Relaxed structures from a DFT study of BN(CH3)2 adsorbed on Mo(111)

They can include metastable forms and reference structures, such as a clean host or a free molecule. Learned potentials proposed many of the starting structures, and made any amorphous part.

A slab (BC2H6Mo84N), relaxed in rev-vdW-DF2 with the first 42 atoms held:
94
Lattice="11.7814 0 0 -5.8907 10.203 0 0 0 27.5" pbc="T T F"
Mo 9.257 0.486 6
Mo 1.683 1.943 6
Mo 5.891 3.401 6
Mo -1.683 4.859 6
Mo 2.525 6.316 6
Mo 6.732 7.774 6
Mo -0.841 9.231 6
Mo 6.732 0.972 6.909
Mo -0.841 2.429 6.909
Mo 3.366 3.887 6.909
Mo 7.574 5.344 6.909
Mo 0 6.802 6.909
Mo 4.208 8.26 6.909
Mo -3.366 9.717 6.909
Mo 0 0 7.818
Mo 4.208 1.458 7.818
Mo 8.415 2.915 7.818
Mo 0.842 4.373 7.818
Mo 5.049 5.83 7.818
Mo -2.525 7.288 7.818
Mo 1.683 8.745 7.818
Mo 9.257 0.486 8.727
Mo 1.683 1.943 8.727
Mo 5.891 3.401 8.727
Mo -1.683 4.859 8.727
Mo 2.525 6.316 8.727
Mo 6.732 7.774 8.727
Mo -0.841 9.231 8.727
Mo 6.732 0.972 9.636
Mo -0.841 2.429 9.636
Mo 3.366 3.887 9.636
Mo 7.574 5.344 9.636
Mo 0 6.802 9.636
Mo 4.208 8.26 9.636
Mo -3.366 9.717 9.636
Mo 0 0 10.545
Mo 4.208 1.458 10.545
Mo 8.415 2.915 10.545
Mo 0.842 4.373 10.545
Mo 5.049 5.83 10.545
Mo -2.525 7.288 10.545
Mo 1.683 8.745 10.545
Mo 9.257 0.489 11.466
Mo 1.684 1.945 11.468
Mo 5.887 3.401 11.45
Mo -1.68 4.852 11.467
Mo 2.524 6.315 11.462
Mo 6.735 7.776 11.466
Mo -0.842 9.234 11.464
Mo 6.736 0.965 12.38
Mo -0.841 2.429 12.402
Mo 3.361 3.881 12.403
Mo 7.572 5.337 12.4
Mo 0.001 6.793 12.399
Mo 4.203 8.264 12.398
Mo -3.369 9.714 12.403
Mo -0.005 0.01 13.291
Mo 4.218 1.454 13.299
Mo 8.401 2.901 13.284
Mo 0.849 4.365 13.297
Mo 5.042 5.841 13.286
Mo -2.533 7.278 13.282
Mo 1.682 8.741 13.284
Mo 5.901 3.423 14.25
Mo 9.256 0.526 14.304
Mo 1.687 1.94 14.307
Mo -1.69 4.827 14.293
Mo 2.524 6.312 14.292
Mo 6.726 7.795 14.289
Mo -0.87 9.206 14.284
Mo 6.738 0.901 15.022
Mo -0.848 2.438 15.04
Mo 7.59 5.357 15.021
Mo -0.009 6.793 15.015
Mo 4.196 8.277 15.019
Mo -3.382 9.703 15.031
Mo 3.364 3.888 15.053
Mo 11.775 0.008 15.746
Mo 5.019 5.871 15.727
Mo -2.527 7.266 15.737
Mo 1.674 8.711 15.747
Mo 4.237 1.451 15.759
Mo 0.834 4.364 15.753
Mo 8.378 2.963 15.858
B 6.128 2.692 16.393
N 6.9 3.016 17.631
H 6.569 5.109 17.646
H 7.292 0.982 18.075
C 6.668 4.272 18.362
C 7.112 1.923 18.609
H 5.751 4.196 18.974
H 7.525 4.502 19.015
H 6.218 1.805 19.248
H 7.98 2.158 19.245

A slab (BC2H6Mo84N), relaxed in rev-vdW-DF2 with the first 42 atoms held:
94
Lattice="11.7814 0 0 -5.8907 10.203 0 0 0 27.5" pbc="T T F"
Mo 9.257 0.486 6
Mo 1.683 1.943 6
Mo 5.891 3.401 6
Mo -1.683 4.859 6
Mo 2.525 6.316 6
Mo 6.732 7.774 6
Mo -0.841 9.231 6
Mo 6.732 0.972 6.909
Mo -0.841 2.429 6.909
Mo 3.366 3.887 6.909
Mo 7.574 5.344 6.909
Mo 0 6.802 6.909
Mo 4.208 8.26 6.909
Mo -3.366 9.717 6.909
Mo 0 0 7.818
Mo 4.208 1.458 7.818
Mo 8.415 2.915 7.818
Mo 0.842 4.373 7.818
Mo 5.049 5.83 7.818
Mo -2.525 7.288 7.818
Mo 1.683 8.745 7.818
Mo 9.257 0.486 8.727
Mo 1.683 1.943 8.727
Mo 5.891 3.401 8.727
Mo -1.683 4.859 8.727
Mo 2.525 6.316 8.727
Mo 6.732 7.774 8.727
Mo -0.841 9.231 8.727
Mo 6.732 0.972 9.636
Mo -0.841 2.429 9.636
Mo 3.366 3.887 9.636
Mo 7.574 5.344 9.636
Mo 0 6.802 9.636
Mo 4.208 8.26 9.636
Mo -3.366 9.717 9.636
Mo 0 0 10.545
Mo 4.208 1.458 10.545
Mo 8.415 2.915 10.545
Mo 0.842 4.373 10.545
Mo 5.049 5.83 10.545
Mo -2.525 7.288 10.545
Mo 1.683 8.745 10.545
Mo 9.257 0.487 11.468
Mo 1.679 1.943 11.451
Mo 5.894 3.395 11.467
Mo -1.683 4.857 11.462
Mo 2.528 6.318 11.466
Mo 6.732 7.777 11.464
Mo -0.841 9.234 11.466
Mo 6.733 0.971 12.402
Mo -0.846 2.424 12.403
Mo 3.364 3.88 12.4
Mo 7.574 5.335 12.399
Mo -0.005 6.806 12.398
Mo 4.204 8.257 12.403
Mo -3.362 9.71 12.379
Mo 4.194 1.443 13.283
Mo 8.423 2.908 13.297
Mo 0.835 4.383 13.286
Mo 5.04 5.821 13.282
Mo -2.525 7.283 13.283
Mo 1.678 8.755 13.291
Mo -5.881 10.2 13.299
Mo 9.261 0.483 14.307
Mo 1.693 1.966 14.251
Mo 5.883 3.369 14.293
Mo -1.684 4.855 14.292
Mo 2.518 6.338 14.29
Mo 6.703 7.748 14.284
Mo -0.842 9.271 14.303
Mo 6.725 0.98 15.04
Mo 3.382 3.898 15.021
Mo 7.564 5.335 15.015
Mo -0.012 6.82 15.019
Mo 4.192 8.246 15.031
Mo -3.36 9.645 15.021
Mo -0.844 2.431 15.053
Mo 0.811 4.415 15.727
Mo 5.046 5.808 15.737
Mo -2.534 7.253 15.747
Mo 1.677 8.753 15.746
Mo 8.408 2.906 15.753
Mo -5.861 10.197 15.759
Mo 4.173 1.505 15.858
B 1.924 1.23 16.394
N 2.698 1.552 17.631
H 2.352 3.643 17.652
H -2.795 9.721 18.07
C 2.467 2.806 18.366
C 2.911 0.458 18.606
H 1.558 2.724 18.988
H 3.33 3.04 19.01
H 2.016 0.336 19.243
H 3.777 0.693 19.244

A slab (BC2H6Mo84N), relaxed in rev-vdW-DF2 with the first 42 atoms held:
94
Lattice="11.7814 0 0 -5.8907 10.203 0 0 0 27.5" pbc="T T F"
Mo 9.257 0.486 6
Mo 1.683 1.943 6
Mo 5.891 3.401 6
Mo -1.683 4.859 6
Mo 2.525 6.316 6
Mo 6.732 7.774 6
Mo -0.841 9.231 6
Mo 6.732 0.972 6.909
Mo -0.841 2.429 6.909
Mo 3.366 3.887 6.909
Mo 7.574 5.344 6.909
Mo 0 6.802 6.909
Mo 4.208 8.26 6.909
Mo -3.366 9.717 6.909
Mo 0 0 7.818
Mo 4.208 1.458 7.818
Mo 8.415 2.915 7.818
Mo 0.842 4.373 7.818
Mo 5.049 5.83 7.818
Mo -2.525 7.288 7.818
Mo 1.683 8.745 7.818
Mo 9.257 0.486 8.727
Mo 1.683 1.943 8.727
Mo 5.891 3.401 8.727
Mo -1.683 4.859 8.727
Mo 2.525 6.316 8.727
Mo 6.732 7.774 8.727
Mo -0.841 9.231 8.727
Mo 6.732 0.972 9.636
Mo -0.841 2.429 9.636
Mo 3.366 3.887 9.636
Mo 7.574 5.344 9.636
Mo 0 6.802 9.636
Mo 4.208 8.26 9.636
Mo -3.366 9.717 9.636
Mo 0 0 10.545
Mo 4.208 1.458 10.545
Mo 8.415 2.915 10.545
Mo 0.842 4.373 10.545
Mo 5.049 5.83 10.545
Mo -2.525 7.288 10.545
Mo 1.683 8.745 10.545
Mo 9.256 0.488 11.469
Mo 1.68 1.945 11.469
Mo 5.889 3.406 11.467
Mo -1.685 4.853 11.467
Mo 2.525 6.316 11.464
Mo 6.732 7.771 11.451
Mo -0.843 9.233 11.46
Mo 6.734 0.973 12.402
Mo -0.845 2.424 12.402
Mo 3.365 3.88 12.404
Mo 7.572 5.337 12.403
Mo 0.001 6.794 12.393
Mo 4.203 8.261 12.379
Mo -3.37 9.714 12.401
Mo 4.205 1.455 13.287
Mo 8.409 2.926 13.298
Mo 0.83 4.367 13.289
Mo 5.038 5.844 13.295
Mo -2.52 7.285 13.283
Mo 1.676 8.747 13.285
Mo 5.876 10.193 13.285
Mo 6.75 7.789 14.248
Mo 9.278 0.502 14.3
Mo 1.662 1.935 14.299
Mo 5.886 3.408 14.306
Mo -1.695 4.865 14.301
Mo 2.505 6.287 14.285
Mo -0.829 9.235 14.279
Mo 6.74 0.972 15.022
Mo -0.843 2.426 15.037
Mo 3.35 3.866 15.026
Mo 0 6.794 15.021
Mo 4.136 8.263 15.022
Mo -3.355 9.74 15.02
Mo 7.565 5.347 15.055
Mo 4.205 1.456 15.741
Mo 0.82 4.362 15.745
Mo -2.491 7.28 15.727
Mo 1.646 8.736 15.749
Mo 8.396 2.917 15.754
Mo 5.025 5.867 15.757
Mo -5.855 10.181 15.849
B 6.014 7.917 16.388
H -3.456 8.744 17.648
N 6.205 8.723 17.63
H 4.134 8.769 18.073
C -4.3 8.697 18.362
C 5.093 8.751 18.607
H -4.222 7.776 18.967
H -4.218 9.575 19.023
H 5.127 7.852 19.249
H 5.177 9.648 19.241
